Relaxed structures from a DFT study of Co at the coincidence interface of Ru(0001) with Ti(0001)

They can include metastable forms and reference structures, such as a clean host or a free molecule. Learned potentials proposed many of the starting structures, and made any amorphous part.

A periodic cell (CoRu95Ti52, net moment 0.6 μB), relaxed in r2SCAN with the first 29 atoms held:
148
Lattice="10.8168 0 0 -5.4084 9.3676 0 -5.4084 3.1225 21.8611" pbc="T T T"
Ti -4.581 6.018 18.827
Ti 5.49 3.174 18.908
Ti -2.504 3.744 18.884
Ti 0.239 4.628 18.886
Ti 3.228 5.356 18.884
Ti -1.746 6.794 18.908
Ti 1.175 7.486 18.897
Ti -6.671 8.085 18.908
Ti -3.651 8.953 18.884
Ti -0.779 9.666 18.897
Ti -8.731 10.269 18.897
Ti -5.787 10.888 18.886
Ti -2.787 11.906 18.886
Ru 3.575 4.398 21.034
Ru -4.574 4.484 21.018
Ru -1.848 4.523 21.034
Ru -5.912 6.779 21.018
Ru -3.257 6.791 21.018
Ru -0.455 6.775 21.002
Ru 2.245 6.794 21.012
Ru -4.653 9.132 21.034
Ru -1.913 9.085 21.012
Ru 0.827 9.14 21.046
Ru -7.3 9.213 21.002
Ru -0.58 11.433 21.002
Ru -8.667 11.541 21.012
Ru 0.93 4.431 21.095
Ru -3.303 11.407 21.095
Ru -5.962 11.584 21.095
Ru -0.51 2.107 1.321
Ru 2.197 2.112 1.322
Ru 4.921 2.113 1.34
Ru 7.629 2.118 1.347
Ru 3.561 4.436 1.313
Ru -1.851 4.474 1.311
Ru 0.842 4.455 1.325
Ru 6.271 4.451 1.309
Ru -3.22 6.811 1.311
Ru -0.52 6.812 1.344
Ru 4.889 6.781 1.31
Ru -4.588 9.134 1.313
Ru 3.539 9.116 1.344
Ru 2.193 6.77 1.351
Ru 0.842 9.135 1.366
Ru -1.881 9.152 1.35
Ru 0.856 1.326 3.439
Ru 3.555 1.334 3.442
Ru 8.98 1.323 3.44
Ru -0.491 3.666 3.436
Ru 2.208 3.667 3.437
Ru 4.916 3.673 3.428
Ru 7.63 3.674 3.431
Ru -1.852 6.012 3.432
Ru 0.851 6.004 3.447
Ru 3.561 6.001 3.439
Ru 6.266 6.013 3.433
Ru 4.913 8.35 3.433
Ru -3.214 8.359 3.437
Ru 6.27 1.333 3.454
Ru 2.211 8.343 3.46
Ru -0.509 8.355 3.461
Ru -0.482 2.105 5.601
Ru 2.223 2.108 5.603
Ru 4.914 2.095 5.583
Ru 7.63 2.088 5.587
Ru -1.817 4.44 5.575
Ru 0.876 4.442 5.601
Ru 6.278 4.443 5.554
Ru 3.564 4.452 5.585
Ru -3.172 6.793 5.572
Ru -0.471 6.785 5.596
Ru 2.223 6.792 5.602
Ru 4.923 6.8 5.572
Ru -4.537 9.132 5.602
Ru -1.836 9.131 5.606
Ru 0.865 9.128 5.592
Ru 3.575 9.134 5.602
Ru -3.176 3.655 7.631
Ru 4.924 3.663 7.643
Ru -4.522 6.008 7.631
Ru -1.839 1.33 7.716
Ru 0.883 1.318 7.715
Ru 3.581 1.309 7.729
Ru 6.262 1.318 7.704
Ru -0.457 3.662 7.719
Ru 2.255 3.676 7.724
Ru -1.8 5.986 7.682
Ru 0.904 6.002 7.723
Ru 3.597 6.027 7.699
Ru -3.17 8.322 7.705
Ru -0.475 8.331 7.726
Ru -5.88 8.356 7.714
Ru 2.233 8.361 7.727
Co 6.299 4.436 9.544
Ru -1.877 4.342 9.84
Ru -3.14 6.64 9.831
Ru 5.078 6.78 9.844
Ru -0.439 2.08 9.873
Ru 2.214 2.106 9.87
Ru 7.542 2.146 9.861
Ru 4.9 2.191 9.879
Ru 0.927 4.414 9.913
Ru 3.685 4.518 9.887
Ru -0.427 6.73 9.87
Ru 2.282 6.832 9.876
Ru -4.469 9.148 9.876
Ru -1.822 9.07 9.911
Ru 0.864 9.125 9.851
Ru 3.611 9.168 9.907
Ti -4.335 4.393 11.738
Ti -2.184 2.174 11.989
Ti 0.606 2.931 12.039
Ti 3.507 3.603 12.034
Ti -1.422 5.246 11.976
Ti 1.437 5.808 11.986
Ti 4.242 6.492 12.009
Ti -3.512 7.41 11.996
Ti -0.559 8.038 11.993
Ti 2.312 8.685 11.995
Ti -5.611 9.373 12.012
Ti -2.615 10.211 11.996
Ti 0.344 10.817 12
Ti 5.304 3.194 14.24
Ti -2.638 3.885 14.24
Ti -4.689 6.032 14.224
Ti 2.354 2.455 14.337
Ti 0.272 4.6 14.306
Ti 3.171 5.328 14.321
Ti -1.774 6.794 14.295
Ti 1.129 7.488 14.274
Ti -6.771 8.206 14.293
Ti -3.854 8.97 14.316
Ti -0.955 9.672 14.295
Ti 1.965 10.361 14.309
Ti -5.95 11.078 14.334
Ti -4.201 4.346 16.531
Ti 0.774 2.916 16.632
Ti 3.74 3.638 16.578
Ti -1.358 5.092 16.564
Ti 1.579 5.784 16.601
Ti -6.304 6.498 16.558
Ti -3.405 7.258 16.557
Ti -0.477 7.966 16.609
Ti 2.442 8.655 16.61
Ti -5.487 9.357 16.588
Ti -2.563 10.13 16.609
Ti 0.354 10.861 16.605
Ti -7.538 11.578 16.594

A periodic cell (CoRu96Ti52), relaxed in r2SCAN with the first 29 atoms held:
149
Lattice="10.8168 0 0 -5.4084 9.3676 0 -5.4084 3.1225 21.8611" pbc="T T T"
Ti -4.581 6.018 18.827
Ti 5.49 3.174 18.908
Ti -2.504 3.744 18.884
Ti 0.239 4.628 18.886
Ti 3.228 5.356 18.884
Ti -1.746 6.794 18.908
Ti 1.175 7.486 18.897
Ti -6.671 8.085 18.908
Ti -3.651 8.953 18.884
Ti -0.779 9.666 18.897
Ti -8.731 10.269 18.897
Ti -5.787 10.888 18.886
Ti -2.787 11.906 18.886
Ru 3.575 4.398 21.034
Ru -4.574 4.484 21.018
Ru -1.848 4.523 21.034
Ru -5.912 6.779 21.018
Ru -3.257 6.791 21.018
Ru -0.455 6.775 21.002
Ru 2.245 6.794 21.012
Ru -4.653 9.132 21.034
Ru -1.913 9.085 21.012
Ru 0.827 9.14 21.046
Ru -7.3 9.213 21.002
Ru -0.58 11.433 21.002
Ru -8.667 11.541 21.012
Ru 0.93 4.431 21.095
Ru -3.303 11.407 21.095
Ru -5.962 11.584 21.095
Ru -0.526 2.111 1.323
Ru 2.182 2.114 1.323
Ru 4.904 2.116 1.341
Ru 7.611 2.123 1.349
Ru 3.545 4.438 1.313
Ru -1.87 4.476 1.31
Ru 0.825 4.457 1.319
Ru 6.252 4.453 1.309
Ru -3.239 6.813 1.311
Ru -0.538 6.814 1.341
Ru 2.176 6.773 1.349
Ru 4.873 6.782 1.311
Ru -4.604 9.135 1.312
Ru 3.523 9.12 1.34
Ru -1.897 9.154 1.349
Ru 0.826 9.139 1.363
Ru 0.826 1.332 3.427
Ru 3.528 1.34 3.438
Ru 8.948 1.331 3.437
Ru -0.526 3.673 3.436
Ru 2.179 3.674 3.434
Ru 4.886 3.678 3.431
Ru 7.595 3.681 3.433
Ru -1.885 6.016 3.426
Ru 0.821 6.009 3.437
Ru 3.533 6.003 3.433
Ru 6.234 6.013 3.439
Ru -3.242 8.358 3.435
Ru 4.883 8.351 3.43
Ru 6.242 1.34 3.454
Ru 2.181 8.348 3.456
Ru -0.535 8.359 3.455
Ru -0.522 2.108 5.587
Ru 2.178 2.11 5.589
Ru 4.876 2.105 5.589
Ru 7.586 2.107 5.597
Ru -1.877 4.443 5.584
Ru 6.228 4.444 5.576
Ru 0.826 4.454 5.581
Ru 3.52 4.451 5.591
Ru -3.223 6.79 5.575
Ru -0.518 6.792 5.583
Ru 2.181 6.799 5.591
Ru 4.882 6.803 5.573
Ru -4.577 9.142 5.582
Ru -1.876 9.136 5.587
Ru 0.826 9.139 5.583
Ru 3.531 9.147 5.583
Ru 0.833 1.322 7.697
Ru 3.523 1.317 7.717
Ru 6.23 1.333 7.714
Ru -1.883 1.352 7.715
Ru -3.252 3.666 7.693
Ru -0.533 3.66 7.7
Ru 2.175 3.668 7.706
Ru 4.857 3.663 7.694
Ru -4.586 6.003 7.673
Ru -1.856 5.996 7.677
Ru 0.846 6.022 7.697
Ru 3.543 6.026 7.687
Ru -3.225 8.333 7.694
Ru -0.524 8.34 7.707
Ru -5.931 8.369 7.691
Ru 2.182 8.365 7.71
Ru 4.856 2.087 9.847
Ru -1.901 4.377 9.848
Ru 0.788 4.457 9.814
Ru 6.114 4.469 9.835
Ru -3.193 6.654 9.802
Ru 4.958 6.86 9.82
Ru -4.53 9.135 9.82
Ru -1.87 9.071 9.836
Ru 0.812 9.139 9.832
Ru 3.546 9.174 9.83
Ru -0.434 2.1 9.881
Ru 2.191 2.124 9.874
Ru 7.543 2.124 9.911
Ru 3.448 4.505 9.874
Ru -0.489 6.762 9.873
Ru 2.228 6.839 9.866
Ti -1.826 2.119 11.929
Ti -3.329 7.539 11.92
Ti 4.09 3.564 11.962
Ti -3.86 4.298 11.999
Ti -1.233 5.245 11.987
Ti 1.523 5.946 12.021
Ti 4.355 6.244 11.996
Ti -0.435 8.051 12.03
Ti 2.33 8.656 11.999
Ti -5.815 8.845 12.02
Ti -2.173 10.29 11.979
Ti 1.16 3.346 12.068
Co -4.488 10.513 12.058
Ti 0.642 10.876 12.056
Ti -4.586 6.07 14.231
Ti -5.729 11.051 14.243
Ti 2.558 2.408 14.306
Ti 5.438 3.195 14.305
Ti -2.429 3.819 14.304
Ti 3.233 5.188 14.324
Ti -1.733 6.774 14.276
Ti 1.192 7.516 14.345
Ti -3.726 8.958 14.252
Ti -0.774 9.652 14.323
Ti 2.215 10.37 14.285
Ti 0.337 4.674 14.391
Ti -6.792 8.047 14.375
Ti -5.414 9.343 16.527
Ti 0.855 2.894 16.594
Ti 3.784 3.6 16.593
Ti -4.119 4.355 16.554
Ti -1.308 5.12 16.598
Ti 1.683 5.797 16.611
Ti -6.248 6.424 16.564
Ti -3.366 7.26 16.552
Ti -0.456 7.93 16.623
Ti 2.473 8.676 16.632
Ti -2.521 10.112 16.59
Ti 0.461 10.842 16.601
Ti -7.427 11.551 16.592

A periodic cell (CoRu96Ti52), relaxed in r2SCAN with the first 29 atoms held:
149
Lattice="10.8168 0 0 -5.4084 9.3676 0 -5.4084 3.1225 21.8611" pbc="T T T"
Ti -4.581 6.018 18.827
Ti 5.49 3.174 18.908
Ti -2.504 3.744 18.884
Ti 0.239 4.628 18.886
Ti 3.228 5.356 18.884
Ti -1.746 6.794 18.908
Ti 1.175 7.486 18.897
Ti -6.671 8.085 18.908
Ti -3.651 8.953 18.884
Ti -0.779 9.666 18.897
Ti -8.731 10.269 18.897
Ti -5.787 10.888 18.886
Ti -2.787 11.906 18.886
Ru 3.575 4.398 21.034
Ru -4.574 4.484 21.018
Ru -1.848 4.523 21.034
Ru -5.912 6.779 21.018
Ru -3.257 6.791 21.018
Ru -0.455 6.775 21.002
Ru 2.245 6.794 21.012
Ru -4.653 9.132 21.034
Ru -1.913 9.085 21.012
Ru 0.827 9.14 21.046
Ru -7.3 9.213 21.002
Ru -0.58 11.433 21.002
Ru -8.667 11.541 21.012
Ru 0.93 4.431 21.095
Ru -3.303 11.407 21.095
Ru -5.962 11.584 21.095
Ru -0.527 2.127 1.324
Ru 2.182 2.129 1.32
Ru 4.905 2.132 1.34
Ru 7.61 2.138 1.348
Ru -1.871 4.493 1.31
Ru 0.825 4.472 1.32
Ru 3.545 4.453 1.31
Ru 6.253 4.47 1.309
Ru -3.238 6.831 1.306
Ru -0.54 6.831 1.34
Ru 2.176 6.787 1.346
Ru 4.874 6.799 1.311
Ru 3.523 9.137 1.341
Ru -4.605 9.154 1.313
Ru -1.896 9.171 1.348
Ru 0.826 9.155 1.363
Ru 0.826 1.363 3.434
Ru 3.529 1.369 3.437
Ru 8.946 1.36 3.442
Ru -0.527 3.705 3.43
Ru 2.18 3.702 3.435
Ru 4.888 3.706 3.427
Ru 7.594 3.71 3.433
Ru -1.886 6.044 3.431
Ru 0.819 6.037 3.435
Ru 3.533 6.031 3.431
Ru 6.235 6.044 3.433
Ru -3.242 8.392 3.433
Ru 4.883 8.382 3.43
Ru 6.24 1.367 3.455
Ru -0.537 8.387 3.452
Ru 2.181 8.375 3.452
Ru 4.879 2.15 5.593
Ru 7.581 2.148 5.592
Ru -0.526 2.159 5.593
Ru 2.181 2.153 5.586
Ru -1.879 4.487 5.587
Ru 0.827 4.492 5.587
Ru 3.531 4.494 5.584
Ru 6.227 4.491 5.577
Ru -3.229 6.843 5.563
Ru -0.516 6.829 5.58
Ru 2.182 6.837 5.587
Ru 4.88 6.846 5.572
Ru -4.579 9.194 5.581
Ru -1.871 9.18 5.592
Ru 0.828 9.175 5.584
Ru 3.527 9.19 5.587
Ru -1.879 1.404 7.712
Ru 0.822 1.4 7.704
Ru 3.536 1.365 7.711
Ru 6.216 1.372 7.717
Ru -3.254 3.714 7.688
Ru -0.533 3.725 7.702
Ru 2.183 3.726 7.696
Ru 4.875 3.72 7.705
Ru -4.589 6.076 7.672
Ru -1.875 6.063 7.671
Ru 0.849 6.066 7.698
Ru 3.546 6.083 7.684
Ru -5.929 8.444 7.675
Ru -3.225 8.418 7.677
Ru -0.518 8.389 7.706
Ru 2.19 8.407 7.709
Ru 2.2 2.196 9.839
Ru 7.52 2.161 9.841
Ru -1.963 4.504 9.813
Ru 0.833 4.478 9.849
Ru 3.496 4.55 9.835
Ru 6.157 4.569 9.846
Ru -0.51 6.74 9.824
Ru -3.222 6.824 9.752
Ru 4.93 6.955 9.803
Ru 0.841 9.157 9.838
Ru 3.542 9.248 9.841
Ru -0.522 2.217 9.925
Ru 4.854 2.17 9.904
Ru 2.221 6.864 9.89
Ru -1.852 9.124 9.893
Ru -4.498 9.252 9.866
Ti 4.637 6.19 11.944
Ti -0.408 7.794 11.943
Ti -2.025 1.883 11.972
Ti 3.825 3.478 12.019
Ti 6.684 3.708 12.027
Ti -0.962 4.631 12.018
Ti 1.685 5.598 12.014
Co -3.073 5.654 11.989
Ti 2.456 8.402 12.007
Ti -5.636 9.23 11.964
Ti -2.372 10.195 12.014
Ti 0.431 10.506 12.011
Ti 0.924 2.606 12.057
Ti -3.424 7.752 12.058
Ti -4.534 5.883 14.198
Ti -1.681 6.582 14.202
Ti 5.368 2.945 14.332
Ti -2.47 3.726 14.282
Ti 3.364 5.226 14.306
Ti 1.21 7.342 14.294
Ti -6.62 8.035 14.263
Ti -0.869 9.403 14.299
Ti 2.115 10.23 14.275
Ti -5.867 10.995 14.337
Ti 2.555 2.373 14.376
Ti 0.473 4.458 14.373
Ti -3.789 8.985 14.406
Ti -4.131 4.286 16.539
Ti -3.316 7.175 16.506
Ti 0.83 2.813 16.636
Ti 3.791 3.609 16.607
Ti -1.294 5.045 16.566
Ti 1.681 5.713 16.61
Ti -6.221 6.439 16.558
Ti -0.452 7.849 16.605
Ti 2.504 8.588 16.603
Ti -5.463 9.298 16.592
Ti -2.462 10.092 16.627
Ti 0.419 10.742 16.605
Ti -7.489 11.511 16.613

A periodic cell (CoRu95Ti52, net moment 1.6 μB), relaxed in r2SCAN with the first 29 atoms held:
148
Lattice="10.8168 0 0 -5.4084 9.3676 0 -5.4084 3.1225 21.8611" pbc="T T T"
Ti -4.581 6.018 18.827
Ti 5.49 3.174 18.908
Ti -2.504 3.744 18.884
Ti 0.239 4.628 18.886
Ti 3.228 5.356 18.884
Ti -1.746 6.794 18.908
Ti 1.175 7.486 18.897
Ti -6.671 8.085 18.908
Ti -3.651 8.953 18.884
Ti -0.779 9.666 18.897
Ti -8.731 10.269 18.897
Ti -5.787 10.888 18.886
Ti -2.787 11.906 18.886
Ru 3.575 4.398 21.034
Ru -4.574 4.484 21.018
Ru -1.848 4.523 21.034
Ru -5.912 6.779 21.018
Ru -3.257 6.791 21.018
Ru -0.455 6.775 21.002
Ru 2.245 6.794 21.012
Ru -4.653 9.132 21.034
Ru -1.913 9.085 21.012
Ru 0.827 9.14 21.046
Ru -7.3 9.213 21.002
Ru -0.58 11.433 21.002
Ru -8.667 11.541 21.012
Ru 0.93 4.431 21.095
Ru -3.303 11.407 21.095
Ru -5.962 11.584 21.095
Ru -0.526 2.11 1.321
Ru 2.182 2.113 1.322
Ru 4.904 2.115 1.343
Ru 3.544 4.437 1.313
Ru -1.869 4.476 1.312
Ru 0.825 4.457 1.322
Ru 6.252 4.454 1.31
Ru -3.238 6.813 1.309
Ru -0.538 6.814 1.342
Ru 4.873 6.781 1.309
Ru -4.604 9.136 1.317
Ru 3.522 9.12 1.343
Ru -1.897 9.154 1.349
Ru 7.61 2.122 1.35
Ru 2.175 6.772 1.35
Ru 0.826 9.14 1.365
Ru 0.825 1.331 3.434
Ru 3.526 1.34 3.444
Ru 8.947 1.332 3.443
Ru -0.526 3.674 3.436
Ru 2.178 3.673 3.436
Ru 4.884 3.677 3.434
Ru 7.596 3.681 3.436
Ru -1.882 6.015 3.43
Ru 0.82 6.008 3.442
Ru 3.531 6.002 3.437
Ru 6.234 6.014 3.44
Ru -3.241 8.36 3.435
Ru 4.883 8.351 3.429
Ru 6.239 1.339 3.46
Ru 2.18 8.348 3.457
Ru -0.536 8.359 3.457
Ru -0.525 2.111 5.59
Ru 2.175 2.11 5.596
Ru 4.87 2.102 5.596
Ru 7.583 2.107 5.598
Ru -1.875 4.444 5.59
Ru 6.227 4.446 5.573
Ru 0.828 4.451 5.597
Ru 3.519 4.453 5.591
Ru -3.221 6.79 5.569
Ru -0.515 6.792 5.596
Ru 2.178 6.8 5.602
Ru 4.881 6.802 5.569
Ru -4.576 9.143 5.585
Ru -1.874 9.136 5.596
Ru 0.825 9.137 5.592
Ru 3.528 9.149 5.588
Ru -1.894 1.348 7.721
Ru 0.828 1.315 7.707
Ru 3.514 1.307 7.724
Ru 6.215 1.331 7.72
Ru -3.254 3.671 7.686
Ru -0.528 3.673 7.704
Ru 2.177 3.669 7.714
Ru 4.857 3.661 7.682
Ru -4.582 6.011 7.668
Ru -1.858 5.999 7.68
Ru 0.851 6.017 7.718
Ru 3.542 6.034 7.688
Ru -3.226 8.337 7.686
Ru -0.522 8.341 7.721
Ru -5.928 8.384 7.663
Ru 2.186 8.371 7.715
Co -4.501 9.14 9.746
Ru 6.127 4.474 9.803
Ru -3.195 6.689 9.797
Ru 4.983 6.911 9.792
Ru 0.819 9.138 9.847
Ru -0.5 2.118 9.858
Ru 2.132 2.108 9.897
Ru 4.811 2.109 9.877
Ru 7.512 2.137 9.892
Ru -1.904 4.383 9.855
Ru 0.815 4.427 9.874
Ru 3.483 4.513 9.858
Ru -0.491 6.736 9.881
Ru 2.243 6.851 9.89
Ru -1.882 9.059 9.885
Ru 3.607 9.193 9.873
Ti -5.467 9.368 11.923
Ti -1.982 2.132 11.971
Ti 3.863 3.574 12.002
Ti -3.973 4.301 12.005
Ti -1.239 5.187 12.001
Ti 1.592 5.764 11.979
Ti 4.475 6.407 11.99
Ti -3.35 7.401 11.991
Ti -0.412 8.026 11.989
Ti 2.456 8.642 11.976
Ti -2.47 10.208 11.969
Ti 0.495 10.815 11.996
Ti 0.855 2.93 12.068
Ti 2.53 2.453 14.327
Ti 5.429 3.16 14.287
Ti -2.443 3.831 14.304
Ti 0.397 4.608 14.33
Ti 3.288 5.3 14.299
Ti -4.562 6.021 14.262
Ti -1.67 6.762 14.283
Ti 1.257 7.471 14.28
Ti -6.626 8.195 14.255
Ti -3.74 8.964 14.266
Ti -0.83 9.644 14.278
Ti 2.102 10.357 14.28
Ti -5.797 11.037 14.31
Ti 0.831 2.904 16.625
Ti 3.797 3.641 16.581
Ti -4.127 4.333 16.561
Ti -1.286 5.103 16.582
Ti 1.657 5.773 16.602
Ti -6.259 6.489 16.553
Ti -3.334 7.261 16.553
Ti -0.422 7.949 16.606
Ti 2.51 8.655 16.601
Ti -5.415 9.337 16.58
Ti -2.502 10.12 16.596
Ti 0.424 10.834 16.605
Ti -7.466 11.543 16.601

A periodic cell (CoRu95Ti52, net moment 1.6 μB), relaxed in r2SCAN with the first 29 atoms held:
148
Lattice="10.8168 0 0 -5.4084 9.3676 0 -5.4084 3.1225 21.8611" pbc="T T T"
Ti -4.581 6.018 18.827
Ti 5.49 3.174 18.908
Ti -2.504 3.744 18.884
Ti 0.239 4.628 18.886
Ti 3.228 5.356 18.884
Ti -1.746 6.794 18.908
Ti 1.175 7.486 18.897
Ti -6.671 8.085 18.908
Ti -3.651 8.953 18.884
Ti -0.779 9.666 18.897
Ti -8.731 10.269 18.897
Ti -5.787 10.888 18.886
Ti -2.787 11.906 18.886
Ru 3.575 4.398 21.034
Ru -4.574 4.484 21.018
Ru -1.848 4.523 21.034
Ru -5.912 6.779 21.018
Ru -3.257 6.791 21.018
Ru -0.455 6.775 21.002
Ru 2.245 6.794 21.012
Ru -4.653 9.132 21.034
Ru -1.913 9.085 21.012
Ru 0.827 9.14 21.046
Ru -7.3 9.213 21.002
Ru -0.58 11.433 21.002
Ru -8.667 11.541 21.012
Ru 0.93 4.431 21.095
Ru -3.303 11.407 21.095
Ru -5.962 11.584 21.095
Ru -0.524 2.109 1.327
Ru 2.184 2.113 1.321
Ru 4.907 2.115 1.343
Ru 7.614 2.122 1.349
Ru 3.547 4.437 1.312
Ru -1.867 4.475 1.311
Ru 0.827 4.457 1.322
Ru 6.256 4.453 1.309
Ru -3.236 6.812 1.311
Ru -0.535 6.814 1.342
Ru 4.876 6.781 1.31
Ru -4.602 9.134 1.312
Ru 3.525 9.118 1.342
Ru 2.179 6.771 1.35
Ru 0.828 9.139 1.364
Ru -1.895 9.152 1.35
Ru 0.83 1.329 3.436
Ru 3.531 1.337 3.439
Ru 8.951 1.328 3.44
Ru -0.522 3.671 3.433
Ru 2.182 3.671 3.439
Ru 4.89 3.676 3.432
Ru 7.6 3.679 3.439
Ru -1.879 6.015 3.43
Ru 0.825 6.007 3.44
Ru 3.536 6.003 3.438
Ru 6.239 6.014 3.441
Ru -3.237 8.358 3.435
Ru 4.888 8.351 3.435
Ru 6.245 1.337 3.456
Ru 2.185 8.346 3.456
Ru -0.532 8.357 3.459
Ru -0.519 2.108 5.592
Ru 2.184 2.108 5.59
Ru 4.878 2.099 5.592
Ru 7.589 2.105 5.593
Ru -1.867 4.442 5.587
Ru 0.833 4.449 5.588
Ru 6.237 4.442 5.571
Ru 3.525 4.45 5.587
Ru -3.211 6.79 5.576
Ru -0.508 6.786 5.597
Ru 2.183 6.799 5.599
Ru 4.887 6.803 5.574
Ru -4.57 9.14 5.589
Ru -1.87 9.132 5.601
Ru 0.834 9.135 5.592
Ru 3.536 9.145 5.592
Ru 0.825 1.327 7.711
Ru 3.529 1.302 7.711
Ru 6.222 1.329 7.712
Ru -1.876 1.353 7.715
Ru -3.242 3.664 7.692
Ru -0.517 3.658 7.696
Ru 2.183 3.672 7.713
Ru 4.864 3.658 7.673
Ru -4.571 6.007 7.665
Ru -1.847 5.99 7.683
Ru 0.861 6.011 7.712
Ru 3.547 6.031 7.685
Ru -3.212 8.329 7.691
Ru -0.511 8.334 7.72
Ru -5.921 8.378 7.684
Ru 2.197 8.37 7.716
Co -0.496 2.095 9.809
Ru 3.498 4.51 9.85
Ru 6.136 4.464 9.786
Ru -3.179 6.662 9.817
Ru 4.977 6.861 9.794
Ru 0.832 9.134 9.838
Ru 2.163 2.117 9.861
Ru 4.811 2.11 9.874
Ru 7.528 2.122 9.891
Ru -1.869 4.337 9.864
Ru 0.806 4.392 9.885
Ru -0.479 6.73 9.874
Ru 2.249 6.851 9.892
Ru -4.499 9.142 9.863
Ru -1.854 9.056 9.887
Ru 3.591 9.212 9.881
Ti -2.024 2.175 11.951
Ti 0.812 2.914 11.993
Ti 3.814 3.581 12.005
Ti -4.011 4.337 12.005
Ti -1.276 5.214 11.994
Ti 1.569 5.766 11.966
Ti 4.427 6.414 12.002
Ti -3.39 7.423 12.001
Ti -0.437 8.037 11.985
Ti 2.429 8.656 11.98
Ti -5.516 9.38 11.989
Ti -2.492 10.213 11.979
Ti 0.474 10.826 11.991
Ti 2.482 2.456 14.314
Ti 5.404 3.167 14.283
Ti -2.473 3.843 14.302
Ti 0.38 4.597 14.316
Ti 3.271 5.308 14.303
Ti -4.584 6.04 14.261
Ti -1.691 6.771 14.282
Ti 1.23 7.474 14.274
Ti -6.663 8.19 14.28
Ti -3.748 8.969 14.308
Ti -0.846 9.657 14.278
Ti 2.087 10.365 14.279
Ti -5.832 11.068 14.295
Ti 0.821 2.904 16.619
Ti 3.781 3.64 16.579
Ti -4.142 4.338 16.56
Ti -1.293 5.104 16.577
Ti 1.642 5.777 16.598
Ti -6.265 6.49 16.558
Ti -3.344 7.258 16.561
Ti -0.435 7.954 16.605
Ti 2.491 8.656 16.603
Ti -5.431 9.35 16.577
Ti -2.505 10.133 16.603
Ti 0.419 10.841 16.605
Ti -7.475 11.547 16.598
